Relaxed structures: Sr2CN2F2

In Sr2CN2F2, every Sr atom was replaced by Ca or Ba. Each began in the structure of Sr2CN2F2, and the atoms and the lattice relaxed within its symmetry.

Sr2CN2F2 (P-3m1), relaxed in r2SCAN (VASP):
{"group": "P-3m1", "cell": {"a": 4.036, "c": 8.369}, "sites": [["C", "1a", 0, 0, 0], ["F", "2d", "1/3", "2/3", 0.5962], ["N", "2c", 0, 0, 0.1473], ["Sr", "2d", "1/3", "2/3", 0.2963]]}

Sr2CN2F2 (P-3m1), relaxed in PBEsol (VASP):
{"group": "P-3m1", "cell": {"a": 4.012, "c": 8.327}, "sites": [["C", "1a", 0, 0, 0], ["F", "2d", "1/3", "2/3", 0.5964], ["N", "2c", 0, 0, 0.1486], ["Sr", "2d", "1/3", "2/3", 0.2965]]}

Sr2CN2F2 (P-3m1), relaxed in revTPSS (VASP):
{"group": "P-3m1", "cell": {"a": 4.06, "c": 8.376}, "sites": [["C", "1a", 0, 0, 0], ["F", "2d", "1/3", "2/3", 0.5968], ["N", "2c", 0, 0, 0.1478], ["Sr", "2d", "1/3", "2/3", 0.2959]]}

Sr2CN2F2 (P-3m1), relaxed in B1WC (VASP):
{"group": "P-3m1", "cell": {"a": 4.006, "c": 8.305}, "sites": [["C", "1a", 0, 0, 0], ["F", "2d", "1/3", "2/3", 0.5964], ["N", "2c", 0, 0, 0.1479], ["Sr", "2d", "1/3", "2/3", 0.2966]]}

Ca2CN2F2 (P-3m1), relaxed in PBEsol (VASP):
{"group": "P-3m1", "cell": {"a": 3.737, "c": 8.096}, "sites": [["C", "1a", 0, 0, 0], ["Ca", "2d", "1/3", "2/3", 0.3004], ["F", "2d", "1/3", "2/3", 0.5956], ["N", "2c", 0, 0, 0.1526]]}

Ca2CN2F2 (P-3m1), relaxed in revTPSS (VASP):
{"group": "P-3m1", "cell": {"a": 3.786, "c": 8.144}, "sites": [["C", "1a", 0, 0, 0], ["Ca", "2d", "1/3", "2/3", 0.2998], ["F", "2d", "1/3", "2/3", 0.5958], ["N", "2c", 0, 0, 0.1518]]}

Ca2CN2F2 (P-3m1), relaxed in B1WC (VASP):
{"group": "P-3m1", "cell": {"a": 3.734, "c": 8.071}, "sites": [["C", "1a", 0, 0, 0], ["Ca", "2d", "1/3", "2/3", 0.3005], ["F", "2d", "1/3", "2/3", 0.5956], ["N", "2c", 0, 0, 0.152]]}

Ba2CN2F2 (P-3m1), relaxed in PBEsol (VASP) (doubtful: two programs disagree under PBEsol):
{"group": "P-3m1", "cell": {"a": 4.302, "c": 8.546}, "sites": [["Ba", "2d", "1/3", "2/3", 0.2915], ["C", "1a", 0, 0, 0], ["F", "2d", "1/3", "2/3", 0.5982], ["N", "2c", 0, 0, 0.145]]}

Ba2CN2F2 (P-3m1), relaxed in revTPSS (VASP):
{"group": "P-3m1", "cell": {"a": 4.358, "c": 8.616}, "sites": [["Ba", "2d", "1/3", "2/3", 0.291], ["C", "1a", 0, 0, 0], ["F", "2d", "1/3", "2/3", 0.5986], ["N", "2c", 0, 0, 0.144]]}

Ba2CN2F2 (P-3m1), relaxed in B1WC (VASP):
{"group": "P-3m1", "cell": {"a": 4.301, "c": 8.539}, "sites": [["Ba", "2d", "1/3", "2/3", 0.2915], ["C", "1a", 0, 0, 0], ["F", "2d", "1/3", "2/3", 0.5984], ["N", "2c", 0, 0, 0.1441]]}

Ba2CN2F2 (P-3m1), held on the lattice of Sr2CN2F2, relaxed in r2SCAN (VASP):
{"group": "P-3m1", "cell": {"a": 4.036, "c": 8.369}, "sites": [["Ba", "2d", "1/3", "2/3", 0.29], ["C", "1a", 0, 0, 0], ["F", "2d", "1/3", "2/3", 0.5926], ["N", "2c", 0, 0, 0.1459]]}

Ba2CN2F2 (P-3m1), held on the lattice of Sr2CN2F2, relaxed in PBEsol (VASP):
{"group": "P-3m1", "cell": {"a": 4.012, "c": 8.327}, "sites": [["Ba", "2d", "1/3", "2/3", 0.2904], ["C", "1a", 0, 0, 0], ["F", "2d", "1/3", "2/3", 0.5928], ["N", "2c", 0, 0, 0.1473]]}

Ba2CN2F2 (P-3m1), held on the lattice of Sr2CN2F2, relaxed in revTPSS (VASP):
{"group": "P-3m1", "cell": {"a": 4.06, "c": 8.376}, "sites": [["Ba", "2d", "1/3", "2/3", 0.2902], ["C", "1a", 0, 0, 0], ["F", "2d", "1/3", "2/3", 0.5934], ["N", "2c", 0, 0, 0.1465]]}

Ba2CN2F2 (P-3m1), held on the lattice of Sr2CN2F2, relaxed in B1WC (VASP):
{"group": "P-3m1", "cell": {"a": 4.006, "c": 8.306}, "sites": [["Ba", "2d", "1/3", "2/3", 0.2906], ["C", "1a", 0, 0, 0], ["F", "2d", "1/3", "2/3", 0.5929], ["N", "2c", 0, 0, 0.1466]]}
